Relaxed point defects in SnGe2Si7 (I-4m2)

Each is one defect in a periodic cell, named by the atoms that it adds and removes. Nearby atoms may have rearranged, and its site needn't be the most stable one. Unless it was free, the lattice is the bulk crystal's, which may come from another functional.

One Sn vacancy (Ge18Si63Sn8, charge -2, atomic moments summing to 1.1 μB), relaxed in r2SCAN:
89
Lattice="11.8442 0 0 0 11.8442 0 5.9221 5.9221 14.043" pbc="T T T"
Sn 3.914 3.919 -0.001
Sn 7.922 3.92 -0.001
Sn 3.915 7.926 0
Sn 7.921 7.926 0
Sn 11.842 3.714 0.069
Sn 11.841 8.135 0.068
Ge 11.847 1.447 1.576
Ge 3.936 5.921 1.638
Ge 7.909 5.922 1.638
Ge 11.844 5.92 1.569
Ge 11.842 10.386 1.587
Ge 3.908 1.928 1.657
Ge 7.942 1.929 1.656
Ge 3.908 9.917 1.658
Ge 7.936 9.914 1.659
Si 1.916 1.935 3.015
Si 5.926 1.949 2.983
Si 9.934 1.934 3.017
Si 1.946 5.921 3.002
Si 5.923 5.92 3.002
Si 9.899 5.921 3.003
Si 1.919 9.908 3.018
Si 5.923 9.892 2.987
Si 9.926 9.903 3.021
Si 1.953 3.93 4.324
Si 5.923 3.931 4.322
Si 9.892 3.93 4.324
Si 1.952 7.912 4.322
Si 5.922 7.91 4.324
Si 9.891 7.91 4.327
Si 1.989 11.844 4.387
Si 5.922 11.844 4.355
Si 9.854 11.843 4.386
Si 3.937 3.941 5.659
Si 7.905 3.941 5.659
Si 11.843 3.945 5.69
Si 3.937 7.903 5.658
Si 7.905 7.903 5.661
Si 11.844 7.899 5.69
Si 3.95 11.843 5.701
Si 7.894 11.843 5.703
Si 11.843 11.844 5.709
Si 3.943 5.921 6.994
Si 7.896 5.922 6.997
Si 11.843 5.922 7.021
Si 3.941 9.866 7.021
Si 7.896 9.868 7.023
Si 11.841 9.868 7.047
Si 3.944 13.82 7.019
Si 7.897 13.821 7.021
Si 11.842 13.82 7.045
Si 5.919 5.924 8.333
Si 5.918 9.874 8.341
Si 5.919 13.819 8.338
Si 9.866 5.924 8.352
Si 13.82 5.925 8.352
Si 9.86 9.862 8.384
Si 13.822 9.863 8.384
Si 9.86 13.831 8.383
Si 13.823 13.83 8.381
Si 5.921 7.914 9.656
Si 9.851 7.878 9.717
Si 13.831 7.878 9.72
Si 5.919 11.848 9.686
Si 9.851 11.848 9.719
Si 13.829 11.848 9.719
Si 5.919 15.779 9.656
Si 9.85 15.817 9.718
Si 13.832 15.816 9.715
Si 7.856 7.839 11.026
Si 15.827 7.844 11.024
Si 11.841 7.869 11.042
Si 11.839 11.847 11.041
Si 11.841 15.822 11.037
Si 15.825 15.85 11.023
Si 7.854 15.858 11.024
Si 7.868 11.85 11.057
Si 15.811 11.847 11.056
Ge 7.847 9.833 12.383
Ge 15.835 9.832 12.386
Ge 11.838 9.859 12.404
Ge 11.839 13.833 12.404
Ge 7.847 13.865 12.383
Ge 15.832 13.86 12.385
Ge 7.366 5.927 12.465
Ge 11.841 5.92 12.472
Ge 16.305 5.923 12.455
Sn 9.634 5.922 13.972
Sn 14.054 5.922 13.975

One Sn vacancy (Ge18Si63Sn8, charge -4), loosely relaxed in r2SCAN:
89
Lattice="11.8442 0 0 0 11.8442 0 5.9221 5.9221 14.043" pbc="T T T"
Sn 3.914 3.92 0
Sn 3.909 7.926 0.004
Sn 11.839 3.741 0.091
Sn 11.83 8.122 0.085
Ge 11.869 1.401 1.469
Ge 11.842 5.93 1.548
Ge 11.844 10.404 1.528
Ge 7.948 1.922 1.65
Ge 3.935 5.92 1.641
Ge 7.912 5.914 1.641
Ge 3.928 1.921 1.655
Ge 3.918 9.923 1.657
Ge 7.932 9.904 1.659
Si 1.905 1.936 2.985
Si 9.971 1.93 2.982
Si 5.939 1.957 2.989
Si 1.939 5.921 3.001
Si 5.924 5.919 3.005
Si 9.907 5.917 3.003
Si 1.909 9.897 3.001
Si 5.924 9.881 2.995
Si 9.942 9.883 3
Si 1.959 3.92 4.312
Si 5.928 3.935 4.332
Si 9.895 3.918 4.311
Si 1.959 7.917 4.316
Si 5.925 7.903 4.336
Si 9.883 7.909 4.326
Si 1.981 11.844 4.366
Si 5.924 11.843 4.355
Si 9.864 11.837 4.36
Si 3.935 3.943 5.658
Si 7.913 3.942 5.66
Si 11.847 3.948 5.681
Si 3.936 7.898 5.664
Si 7.907 7.893 5.669
Si 11.844 7.898 5.684
Si 3.944 11.843 5.694
Si 7.902 11.843 5.696
Si 11.84 11.843 5.694
Si 3.944 5.919 7.002
Si 7.898 5.918 7.01
Si 11.845 5.924 7.021
Si 3.944 9.866 7.022
Si 7.898 9.865 7.023
Si 11.838 9.869 7.038
Si 3.942 13.822 7.02
Si 7.898 13.823 7.022
Si 11.838 13.82 7.031
Si 5.918 5.921 8.345
Si 5.918 13.83 8.349
Si 9.871 5.928 8.362
Si 13.818 5.926 8.359
Si 5.919 9.867 8.352
Si 9.864 9.86 8.383
Si 13.816 9.863 8.375
Si 9.863 13.839 8.383
Si 13.813 13.83 8.372
Si 5.92 7.903 9.679
Si 9.843 7.885 9.729
Si 13.837 7.887 9.724
Si 13.823 11.849 9.707
Si 5.919 11.85 9.687
Si 9.854 11.852 9.709
Si 5.912 15.793 9.685
Si 9.839 15.82 9.731
Si 13.829 15.807 9.715
Si 15.814 7.831 11.042
Si 11.843 7.864 11.042
Si 11.838 11.848 11.036
Si 15.801 11.851 11.047
Si 11.839 15.83 11.04
Si 15.801 15.87 11.044
Si 7.859 7.826 11.056
Si 7.877 11.861 11.053
Si 7.852 15.898 11.059
Ge 7.84 9.848 12.386
Ge 15.841 9.844 12.382
Ge 11.835 9.859 12.402
Ge 11.829 13.834 12.401
Ge 7.837 13.872 12.388
Ge 15.826 13.858 12.383
Ge 11.853 5.922 12.493
Ge 16.321 5.925 12.516
Ge 7.326 5.949 12.571
Sn 9.664 5.923 13.948
Sn 14.042 5.911 13.958
Sn 13.843 9.841 14.036
Sn 13.833 13.837 14.041

One Sn vacancy (Ge18Si63Sn8, charge -1, atomic moments summing to 0.5 μB), relaxed in r2SCAN:
89
Lattice="11.8442 0 0 0 11.8442 0 5.9221 5.9221 14.043" pbc="T T T"
Sn 3.918 3.921 -0.001
Sn 7.918 3.927 0.001
Sn 7.924 7.928 0
Sn 11.84 3.701 0.055
Sn 11.851 8.143 0.053
Ge 11.846 1.457 1.623
Ge 3.938 5.92 1.637
Ge 7.91 5.926 1.638
Ge 11.845 5.916 1.582
Ge 11.828 10.39 1.611
Ge 3.905 1.934 1.656
Ge 7.94 1.941 1.661
Ge 3.9 9.907 1.658
Ge 7.929 9.916 1.656
Si 1.928 1.935 3.033
Si 5.923 1.944 2.984
Si 9.919 1.927 3.032
Si 1.951 5.924 3.001
Si 5.924 5.921 3
Si 9.896 5.922 3.004
Si 1.92 9.923 3.022
Si 5.918 9.896 2.987
Si 9.909 9.914 3.031
Si 1.95 3.937 4.33
Si 5.921 3.931 4.318
Si 9.897 3.933 4.327
Si 1.942 7.914 4.32
Si 5.92 7.911 4.317
Si 9.896 7.91 4.329
Si 1.99 11.847 4.403
Si 5.92 11.843 4.357
Si 9.849 11.842 4.406
Si 3.938 3.939 5.657
Si 7.905 3.937 5.655
Si 11.843 3.945 5.695
Si 3.935 7.908 5.65
Si 7.903 7.908 5.655
Si 11.844 7.901 5.695
Si 3.953 11.842 5.707
Si 7.887 11.843 5.711
Si 11.844 11.845 5.723
Si 3.94 5.924 6.984
Si 7.898 5.923 6.986
Si 11.843 5.922 7.021
Si 3.939 9.864 7.021
Si 7.897 9.866 7.023
Si 3.942 13.821 7.019
Si 7.897 13.821 7.02
Si 11.843 9.865 7.057
Si 11.842 13.823 7.056
Si 5.919 5.924 8.318
Si 9.865 5.924 8.346
Si 13.821 5.924 8.347
Si 5.917 9.877 8.335
Si 5.919 13.812 8.331
Si 9.859 9.863 8.386
Si 13.827 9.861 8.391
Si 9.856 13.831 8.387
Si 13.828 13.829 8.386
Si 5.923 7.915 9.639
Si 5.919 15.774 9.635
Si 9.858 7.874 9.711
Si 13.833 7.868 9.722
Si 5.918 11.845 9.684
Si 9.851 11.847 9.723
Si 13.83 11.846 9.725
Si 9.852 15.822 9.715
Si 13.831 15.821 9.714
Si 15.842 7.847 11.02
Si 7.856 7.852 11.008
Si 11.844 7.873 11.042
Si 11.84 11.847 11.042
Si 7.847 15.845 11.009
Si 11.842 15.818 11.037
Si 15.835 15.834 11.012
Si 7.863 11.847 11.057
Si 15.815 11.843 11.056
Ge 7.376 5.928 12.418
Ge 16.309 5.91 12.431
Ge 7.853 9.83 12.384
Ge 15.827 9.825 12.387
Ge 11.839 9.86 12.404
Ge 11.846 13.832 12.403
Ge 7.86 13.865 12.379
Ge 15.835 13.854 12.388
Ge 11.835 5.921 12.46
Sn 9.62 5.919 13.988
Sn 14.062 5.931 13.989
Sn 9.845 13.844 14.041

One Sn vacancy (Ge18Si63Sn8, charge -3, atomic moments summing to 0.5 μB), loosely relaxed in r2SCAN:
89
Lattice="11.8442 0 0 0 11.8442 0 5.9221 5.9221 14.043" pbc="T T T"
Sn 3.917 3.924 0
Sn 3.915 7.922 0.002
Sn 7.912 7.917 -0.001
Sn 11.834 3.734 0.078
Sn 11.839 8.119 0.076
Ge 11.88 1.425 1.519
Ge 3.937 5.92 1.642
Ge 7.911 5.918 1.642
Ge 11.842 5.923 1.566
Ge 11.821 10.388 1.555
Ge 3.926 1.927 1.654
Ge 7.945 1.929 1.655
Ge 3.911 9.914 1.66
Ge 7.924 9.906 1.656
Si 1.923 1.941 3.007
Si 9.96 1.925 2.992
Si 5.935 1.953 2.99
Si 1.945 5.923 3.002
Si 5.925 5.92 3.005
Si 9.902 5.916 3.006
Si 1.907 9.912 3.004
Si 5.92 9.884 2.996
Si 9.921 9.89 3.016
Si 1.957 3.93 4.322
Si 5.926 3.935 4.328
Si 9.899 3.918 4.314
Si 1.95 7.919 4.314
Si 5.923 7.904 4.331
Si 9.888 7.906 4.33
Si 1.98 11.848 4.381
Si 5.923 11.842 4.358
Si 9.862 11.839 4.378
Si 3.937 3.942 5.658
Si 7.913 3.938 5.656
Si 11.846 3.948 5.687
Si 3.933 7.903 5.656
Si 7.906 7.898 5.665
Si 11.845 7.899 5.689
Si 3.945 11.842 5.698
Si 7.897 11.843 5.701
Si 11.841 11.844 5.711
Si 3.942 5.923 6.992
Si 7.9 5.918 6.999
Si 11.845 5.923 7.021
Si 3.941 9.865 7.021
Si 7.898 9.865 7.023
Si 11.843 9.866 7.048
Si 3.941 13.822 7.019
Si 7.898 13.822 7.021
Si 11.838 13.825 7.044
Si 5.919 5.923 8.331
Si 5.919 9.871 8.344
Si 5.919 13.823 8.341
Si 9.869 5.927 8.355
Si 13.82 5.926 8.352
Si 9.863 9.862 8.383
Si 13.823 9.859 8.384
Si 9.857 13.839 8.387
Si 13.819 13.83 8.377
Si 5.923 7.907 9.661
Si 9.852 7.882 9.72
Si 13.84 7.877 9.726
Si 5.918 11.849 9.684
Si 13.824 11.848 9.711
Si 9.854 11.85 9.712
Si 5.914 15.788 9.663
Si 9.839 15.825 9.728
Si 13.826 15.813 9.711
Si 7.862 7.847 11.033
Si 15.831 7.834 11.039
Si 11.845 7.871 11.04
Si 11.839 11.848 11.037
Si 15.804 11.848 11.046
Si 11.837 15.825 11.037
Si 15.81 15.843 11.026
Si 7.844 15.885 11.049
Si 7.873 11.858 11.051
Ge 7.845 9.849 12.388
Ge 15.833 9.839 12.382
Ge 11.837 9.861 12.402
Ge 11.834 13.833 12.401
Ge 15.828 13.849 12.389
Ge 7.846 13.869 12.385
Ge 11.847 5.923 12.476
Ge 16.307 5.9 12.484
Ge 7.347 5.96 12.522
Sn 9.656 5.918 13.965
Sn 14.041 5.919 13.971
Sn 13.841 9.845 14.039

One Ge vacancy (Ge17Si63Sn9, charge -2), relaxed in r2SCAN:
89
Lattice="11.8442 0 0 0 11.8442 0 5.9221 5.9221 14.043" pbc="T T T"
Sn 3.891 0.059 0.008
Sn 3.953 3.902 -0.001
Sn 7.943 3.885 0.009
Sn 3.943 7.901 0.016
Sn 7.907 7.888 0.016
Sn 11.848 7.901 0.031
Sn 0.09 3.471 0.124
Sn 11.747 0.514 0.156
Ge 11.85 5.736 1.638
Ge 3.943 5.896 1.649
Ge 7.909 9.891 1.65
Ge 11.844 10.056 1.638
Ge 3.867 1.985 1.737
Ge 7.982 1.958 1.736
Ge 7.913 5.884 1.651
Ge 3.938 9.903 1.653
Si 10.153 1.897 2.861
Si 1.698 2.038 2.867
Si 5.926 1.972 2.988
Si 9.888 5.85 3.036
Si 1.969 5.888 3.037
Si 5.928 5.904 3.016
Si 1.964 9.933 3.036
Si 5.925 9.878 3.016
Si 9.882 9.897 3.039
Si 9.898 3.829 4.304
Si 1.987 3.891 4.342
Si 1.958 7.907 4.32
Si 5.926 7.892 4.335
Si 9.893 7.875 4.319
Si 5.919 11.861 4.347
Si 9.862 11.891 4.341
Si 1.954 11.952 4.305
Si 5.933 3.925 4.351
Si 3.95 3.947 5.682
Si 7.927 3.928 5.661
Si 11.851 3.942 5.672
Si 3.94 7.898 5.666
Si 7.91 7.889 5.667
Si 11.846 7.893 5.686
Si 7.898 11.839 5.68
Si 11.84 11.85 5.67
Si 3.924 11.859 5.658
Si 3.951 5.923 7.012
Si 7.905 5.909 7.003
Si 11.846 5.906 7.014
Si 3.941 9.879 7
Si 7.894 9.866 7.012
Si 11.844 9.884 7.008
Si 3.95 13.817 7.018
Si 7.894 13.812 7.019
Si 11.845 13.816 7.026
Si 5.927 5.934 8.347
Si 5.916 9.859 8.347
Si 9.87 9.871 8.349
Si 13.814 9.871 8.347
Si 9.873 5.926 8.35
Si 13.819 5.924 8.351
Si 5.922 13.818 8.355
Si 9.865 13.825 8.366
Si 13.824 13.815 8.366
Si 5.922 7.897 9.7
Si 9.871 7.899 9.684
Si 13.815 7.902 9.681
Si 5.923 11.84 9.686
Si 9.866 11.844 9.698
Si 13.835 11.834 9.708
Si 5.92 15.798 9.685
Si 9.852 15.806 9.708
Si 13.823 15.796 9.7
Si 7.912 7.897 11.021
Si 11.843 7.899 11.019
Si 15.772 7.895 11.015
Si 7.887 11.842 11.032
Si 11.849 11.839 11.028
Si 11.838 15.806 11.028
Si 15.801 15.803 11.032
Si 15.818 11.81 11.054
Si 7.868 15.835 11.052
Ge 11.812 5.93 12.408
Ge 15.826 5.933 12.401
Ge 15.893 9.827 12.445
Ge 7.872 9.865 12.398
Ge 11.871 9.868 12.404
Ge 7.888 13.83 12.388
Ge 11.845 13.821 12.395
Ge 15.804 13.811 12.39
Ge 7.776 5.962 12.452
Sn 13.818 5.965 14.04

One Ge vacancy (Ge17Si63Sn9, charge -4), loosely relaxed in r2SCAN:
89
Lattice="11.8442 0 0 0 11.8442 0 5.9221 5.9221 14.043" pbc="T T T"
Sn 11.84 3.843 0.002
Sn 11.841 8.13 0.034
Sn 11.875 1.258 1.262
Ge 11.839 5.971 1.539
Ge 3.948 1.884 1.631
Ge 7.923 1.884 1.631
Ge 3.942 5.883 1.621
Ge 7.909 5.878 1.623
Ge 11.845 10.25 1.65
Ge 3.93 9.89 1.655
Ge 7.929 9.875 1.653
Si 1.959 1.886 2.984
Si 5.937 1.93 2.973
Si 9.919 1.879 2.972
Si 1.947 5.895 2.979
Si 5.926 5.891 2.994
Si 9.899 5.89 2.985
Si 1.95 9.84 3.033
Si 9.904 9.827 3.038
Si 5.929 9.854 2.996
Si 1.963 3.889 4.284
Si 5.928 3.907 4.316
Si 9.891 3.88 4.281
Si 1.976 7.867 4.326
Si 5.928 7.874 4.329
Si 9.866 7.856 4.338
Si 5.926 11.82 4.347
Si 1.995 11.805 4.366
Si 9.855 11.804 4.362
Si 3.937 3.921 5.638
Si 7.914 3.92 5.64
Si 11.847 3.927 5.643
Si 3.949 7.862 5.671
Si 7.899 7.86 5.676
Si 11.845 7.872 5.673
Si 3.953 11.811 5.691
Si 7.898 11.812 5.694
Si 11.845 11.816 5.672
Si 3.952 5.884 7
Si 7.893 5.887 7.008
Si 11.847 5.898 6.999
Si 3.951 9.84 7.017
Si 7.893 9.838 7.018
Si 11.842 9.848 7.023
Si 3.943 13.801 7
Si 7.9 13.802 7.002
Si 11.841 13.805 6.992
Si 5.918 5.892 8.347
Si 9.875 5.906 8.343
Si 13.819 5.904 8.339
Si 5.921 9.848 8.345
Si 5.919 13.816 8.327
Si 9.877 13.826 8.348
Si 13.807 13.819 8.339
Si 9.865 9.84 8.364
Si 13.818 9.839 8.361
Si 5.923 7.885 9.666
Si 9.851 7.867 9.708
Si 13.838 7.865 9.708
Si 5.921 11.841 9.666
Si 9.865 11.847 9.673
Si 13.815 11.844 9.67
Si 5.916 15.769 9.679
Si 9.852 15.796 9.704
Si 13.828 15.788 9.694
Si 7.869 7.836 11.03
Si 11.847 7.845 11.024
Si 15.819 7.832 11.025
Si 11.84 11.829 11.011
Si 7.893 11.873 11.014
Si 15.79 11.859 11.007
Si 11.842 15.801 11.018
Si 7.87 15.897 11.033
Si 15.798 15.863 11.027
Ge 7.858 9.873 12.338
Ge 15.826 9.865 12.335
Ge 11.839 9.841 12.381
Ge 11.839 13.808 12.385
Ge 7.868 13.879 12.365
Ge 15.813 13.856 12.363
Ge 11.852 5.896 12.463
Ge 16.324 5.926 12.495
Ge 7.34 5.963 12.532
Sn 9.671 5.88 13.928
Sn 14.034 17.717 13.937
Sn 9.834 9.808 14.019
Sn 13.847 9.805 14.017
Sn 9.847 13.82 14.04
Sn 13.835 13.807 14.036

One Ge vacancy (Ge17Si63Sn9, charge -1, atomic moments summing to 0.5 μB), loosely relaxed in r2SCAN:
89
Lattice="11.8442 0 0 0 11.8442 0 5.9221 5.9221 14.043" pbc="T T T"
Sn 7.922 3.912 0.004
Sn 3.941 7.893 0.014
Sn 7.905 7.897 0.016
Sn 11.846 7.9 0.022
Sn 11.851 0.493 0.083
Sn 11.854 3.484 0.06
Ge 11.844 5.727 1.63
Ge 11.842 10.062 1.63
Ge 3.855 1.97 1.7
Ge 8.009 1.972 1.707
Ge 3.94 5.894 1.653
Ge 7.911 5.899 1.655
Ge 3.939 9.89 1.655
Ge 7.908 9.895 1.654
Si 1.736 1.973 2.963
Si 5.936 1.972 2.99
Si 10.148 1.963 2.96
Si 1.96 5.88 3.029
Si 5.925 5.91 3.014
Si 9.887 5.87 3.036
Si 1.959 9.907 3.029
Si 5.924 9.876 3.016
Si 9.883 9.911 3.037
Si 5.925 3.93 4.344
Si 1.951 7.893 4.321
Si 5.924 7.893 4.337
Si 9.895 7.89 4.32
Si 5.923 11.858 4.343
Si 1.958 3.901 4.355
Si 9.88 3.886 4.354
Si 1.956 11.885 4.351
Si 9.874 11.894 4.356
Si 3.944 3.935 5.675
Si 7.902 3.938 5.681
Si 11.841 3.949 5.701
Si 3.936 7.894 5.661
Si 7.91 7.894 5.664
Si 11.844 7.893 5.69
Si 7.898 11.849 5.682
Si 11.84 11.84 5.7
Si 3.942 11.854 5.672
Si 3.942 5.919 7.005
Si 7.898 5.919 7.009
Si 11.844 5.915 7.027
Si 3.942 9.87 7.003
Si 7.897 9.87 7.008
Si 11.845 9.873 7.023
Si 3.947 13.816 7.021
Si 7.893 13.816 7.024
Si 11.844 13.816 7.04
Si 5.92 5.933 8.341
Si 5.92 9.862 8.342
Si 9.87 5.924 8.353
Si 13.819 5.923 8.354
Si 9.87 9.87 8.351
Si 13.819 9.872 8.352
Si 5.92 13.82 8.353
Si 9.863 13.82 8.372
Si 13.825 13.82 8.373
Si 5.918 7.899 9.689
Si 9.875 7.899 9.678
Si 13.814 7.899 9.679
Si 5.921 11.842 9.678
Si 9.863 11.839 9.703
Si 13.829 11.838 9.707
Si 5.921 15.798 9.679
Si 9.86 15.802 9.705
Si 13.828 15.802 9.707
Si 7.914 7.896 11
Si 11.844 7.895 11.016
Si 15.774 7.898 11.005
Si 7.878 11.835 11.031
Si 11.846 11.838 11.03
Si 15.814 11.833 11.037
Si 7.874 15.809 11.033
Si 11.843 15.801 11.03
Si 15.813 15.81 11.036
Ge 7.844 5.945 12.398
Ge 11.841 5.929 12.402
Ge 15.846 5.948 12.405
Ge 15.837 9.847 12.402
Ge 7.857 9.851 12.389
Ge 11.85 9.861 12.399
Ge 7.888 13.82 12.387
Ge 11.845 13.818 12.397
Ge 15.801 13.82 12.389
Sn 9.844 5.953 14.039
Sn 13.842 5.961 14.04
Sn 9.854 9.832 14.037

One Ge vacancy (Ge17Si63Sn9, charge -3, atomic moments summing to 0.5 μB), loosely relaxed in r2SCAN:
89
Lattice="11.8442 0 0 0 11.8442 0 5.9221 5.9221 14.043" pbc="T T T"
Sn 11.839 8.103 0.015
Sn 11.878 1.28 1.337
Ge 3.968 1.883 1.629
Ge 7.916 1.888 1.627
Ge 3.946 5.889 1.622
Ge 7.906 5.886 1.622
Ge 11.841 5.932 1.557
Ge 3.94 9.898 1.641
Ge 7.925 9.885 1.637
Ge 11.848 10.241 1.636
Si 1.996 1.888 2.997
Si 5.942 1.933 2.981
Si 9.89 1.886 2.989
Si 1.956 5.892 2.981
Si 5.927 5.894 2.995
Si 9.892 5.889 2.986
Si 1.962 9.864 3.023
Si 5.932 9.859 2.99
Si 9.896 9.853 3.024
Si 1.961 3.893 4.294
Si 5.93 3.911 4.318
Si 9.892 3.889 4.293
Si 1.967 7.872 4.317
Si 5.928 7.879 4.322
Si 9.881 7.867 4.324
Si 5.929 11.819 4.349
Si 2.004 11.812 4.382
Si 9.847 11.809 4.374
Si 3.938 3.92 5.642
Si 7.914 3.918 5.646
Si 11.846 3.923 5.653
Si 3.946 7.872 5.658
Si 7.903 7.87 5.664
Si 11.846 7.874 5.672
Si 3.961 11.811 5.7
Si 7.893 11.813 5.702
Si 11.842 11.821 5.684
Si 3.946 5.894 6.988
Si 7.9 5.893 6.996
Si 11.844 5.897 6.997
Si 3.951 9.839 7.019
Si 7.897 9.839 7.02
Si 11.841 9.848 7.023
Si 3.944 13.801 7.005
Si 7.899 13.802 7.01
Si 11.838 13.804 7.009
Si 5.921 5.903 8.329
Si 9.873 5.906 8.34
Si 13.815 5.904 8.333
Si 5.923 9.845 8.345
Si 5.92 13.815 8.332
Si 13.811 13.815 8.346
Si 9.867 9.84 8.369
Si 13.818 9.841 8.361
Si 9.867 13.825 8.36
Si 5.921 7.883 9.664
Si 9.85 7.862 9.707
Si 13.831 7.862 9.699
Si 5.92 11.837 9.667
Si 9.863 11.842 9.682
Si 13.817 11.838 9.679
Si 5.914 15.776 9.667
Si 9.842 15.803 9.71
Si 13.823 15.789 9.687
Si 7.867 7.823 11.029
Si 11.844 7.844 11.022
Si 15.809 7.813 11.013
Si 11.84 11.827 11.018
Si 7.887 11.864 11.017
Si 15.794 11.851 11.012
Si 11.84 15.803 11.015
Si 7.856 15.893 11.038
Si 15.795 15.858 11.011
Ge 15.798 9.84 12.325
Ge 7.876 9.856 12.336
Ge 11.836 9.837 12.383
Ge 11.838 13.812 12.381
Ge 7.873 13.871 12.361
Ge 15.805 13.856 12.357
Ge 11.864 5.894 12.457
Ge 16.312 5.91 12.482
Ge 7.352 5.956 12.547
Sn 9.69 5.888 13.923
Sn 14.037 5.886 13.931
Sn 5.912 9.735 14.003
Sn 9.84 9.812 14.029
Sn 13.838 9.813 14.022
Sn 9.85 13.82 14.037
Sn 13.832 13.811 14.031

One Ge vacancy (Ge17Si63Sn9, charge +1, atomic moments summing to 0.5 μB), relaxed in r2SCAN:
89
Lattice="11.8442 0 0 0 11.8442 0 5.9221 5.9221 14.043" pbc="T T T"
Sn 3.938 7.886 0.005
Sn 7.905 7.897 0.006
Sn 11.845 7.91 0.013
Sn 11.834 3.557 0.069
Sn 11.882 0.535 0.212
Ge 3.937 1.951 1.638
Ge 7.91 1.969 1.641
Ge 11.84 5.76 1.635
Ge 11.839 10.037 1.64
Ge 3.944 5.894 1.652
Ge 7.904 5.911 1.657
Ge 3.937 9.87 1.651
Ge 7.898 9.876 1.66
Si 1.947 1.924 2.964
Si 5.938 1.977 3.018
Si 9.882 1.969 3.037
Si 1.968 5.882 3.018
Si 5.926 5.92 3.013
Si 9.882 5.899 3.024
Si 1.966 9.872 3.023
Si 5.92 9.873 3.015
Si 9.879 9.892 3.028
Si 1.946 3.891 4.322
Si 5.921 3.942 4.343
Si 1.956 7.874 4.33
Si 5.924 7.894 4.339
Si 9.891 7.89 4.331
Si 1.954 11.838 4.344
Si 5.921 11.847 4.344
Si 9.873 3.935 4.36
Si 9.874 11.846 4.365
Si 3.945 3.924 5.667
Si 7.896 3.945 5.689
Si 11.849 3.933 5.694
Si 3.942 7.892 5.663
Si 7.909 7.899 5.665
Si 11.849 7.893 5.688
Si 11.85 11.848 5.705
Si 3.949 11.858 5.674
Si 7.896 11.851 5.69
Si 3.937 5.911 6.994
Si 7.899 5.926 7.01
Si 11.847 5.909 7.015
Si 3.939 9.867 6.998
Si 7.899 9.864 7.012
Si 11.849 9.867 7.024
Si 3.946 13.814 7.021
Si 7.893 13.818 7.022
Si 11.842 13.817 7.052
Si 5.921 5.924 8.335
Si 9.878 5.918 8.349
Si 13.826 5.918 8.349
Si 5.921 9.871 8.336
Si 9.875 9.873 8.35
Si 13.829 9.875 8.355
Si 5.927 13.826 8.357
Si 9.859 13.824 8.379
Si 13.836 13.828 8.379
Si 5.919 7.896 9.672
Si 9.876 7.892 9.671
Si 13.818 7.89 9.677
Si 5.923 11.841 9.677
Si 9.858 11.835 9.701
Si 13.828 11.839 9.703
Si 5.922 15.801 9.686
Si 9.851 15.805 9.712
Si 13.836 15.809 9.713
Si 7.915 7.895 10.998
Si 11.853 7.896 11.01
Si 15.795 7.902 11.007
Si 7.878 11.838 11.035
Si 11.847 11.845 11.02
Si 15.818 11.852 11.029
Si 11.85 15.789 11.02
Si 7.871 15.821 11.055
Si 15.831 15.832 11.057
Ge 11.848 5.915 12.372
Ge 7.808 5.965 12.425
Ge 15.87 5.973 12.438
Ge 7.843 9.84 12.392
Ge 11.845 9.866 12.379
Ge 15.822 9.86 12.381
Ge 7.883 13.817 12.386
Ge 11.84 13.812 12.395
Ge 15.799 13.828 12.387
Sn 9.864 5.915 14.018
Sn 13.844 5.922 14.035
Sn 9.86 9.853 14.026
Sn 13.841 9.869 14.033

One Si vacancy (Ge18Si62Sn9, charge -2), relaxed in r2SCAN:
89
Lattice="11.8442 0 0 0 11.8442 0 5.9221 5.9221 14.043" pbc="T T T"
Sn 0.015 0.002 -0.001
Sn 3.976 11.835 0.002
Sn 7.918 11.837 0.018
Sn 7.862 4.406 0.061
Sn 7.989 7.379 0.132
Ge 3.983 1.996 1.633
Ge 11.858 2.005 1.633
Ge 7.918 2.157 1.617
Ge 7.923 9.671 1.626
Ge 3.99 9.83 1.635
Ge 11.862 9.843 1.634
Ge 4.034 5.913 1.712
Ge 11.778 5.934 1.719
Ge 6.305 5.877 2.808
Si 9.62 5.989 2.856
Si 1.999 1.981 2.998
Si 5.956 2.006 3.022
Si 9.882 2.04 3.015
Si 1.991 5.919 2.969
Si 5.962 9.809 3.027
Si 9.887 9.837 3.022
Si 2.004 9.853 2.999
Si 1.991 3.964 4.327
Si 5.938 3.985 4.333
Si 9.868 4.055 4.289
Si 5.964 7.814 4.319
Si 9.901 7.842 4.331
Si 2.003 7.874 4.332
Si 1.997 11.841 4.317
Si 5.967 11.831 4.302
Si 9.873 11.859 4.301
Si 11.841 3.962 5.64
Si 3.981 11.841 5.649
Si 11.855 11.848 5.648
Si 3.971 3.943 5.66
Si 7.912 3.949 5.656
Si 3.991 7.884 5.653
Si 7.924 7.901 5.667
Si 11.866 7.897 5.666
Si 7.919 11.845 5.671
Si 3.963 5.916 6.999
Si 7.916 5.918 7.006
Si 11.865 5.92 6.999
Si 3.971 9.862 6.99
Si 7.922 9.861 7.005
Si 11.866 9.873 6.996
Si 3.964 13.817 6.994
Si 7.92 13.832 6.996
Si 11.857 13.827 6.983
Si 5.935 5.923 8.343
Si 9.895 5.915 8.347
Si 13.836 5.917 8.337
Si 5.944 9.874 8.333
Si 9.894 9.875 8.34
Si 13.84 9.885 8.334
Si 5.942 13.82 8.329
Si 9.889 13.818 8.333
Si 13.832 13.807 8.331
Si 5.927 7.903 9.681
Si 9.894 7.896 9.679
Si 13.835 7.898 9.664
Si 5.947 11.849 9.663
Si 13.837 11.847 9.685
Si 9.891 11.852 9.667
Si 5.932 15.79 9.682
Si 9.908 15.781 9.694
Si 13.837 15.785 9.672
Si 7.909 7.906 11.007
Si 11.871 7.898 11.011
Si 15.79 7.92 11.021
Si 7.917 11.849 11.001
Si 11.846 11.846 11.003
Si 15.833 11.849 10.997
Si 7.916 15.79 11.005
Si 11.89 15.753 11.044
Si 15.797 15.779 11.023
Ge 7.917 5.926 12.378
Ge 11.874 5.911 12.377
Ge 15.801 5.927 12.375
Ge 7.894 9.876 12.384
Ge 11.884 9.874 12.374
Ge 15.737 9.896 12.4
Ge 7.931 13.822 12.38
Ge 11.956 13.771 12.441
Ge 15.771 13.801 12.397
Sn 9.887 9.917 14.027
Sn 17.746 9.929 14.034
Sn 5.942 13.773 14.026
Sn 9.917 13.757 14.032
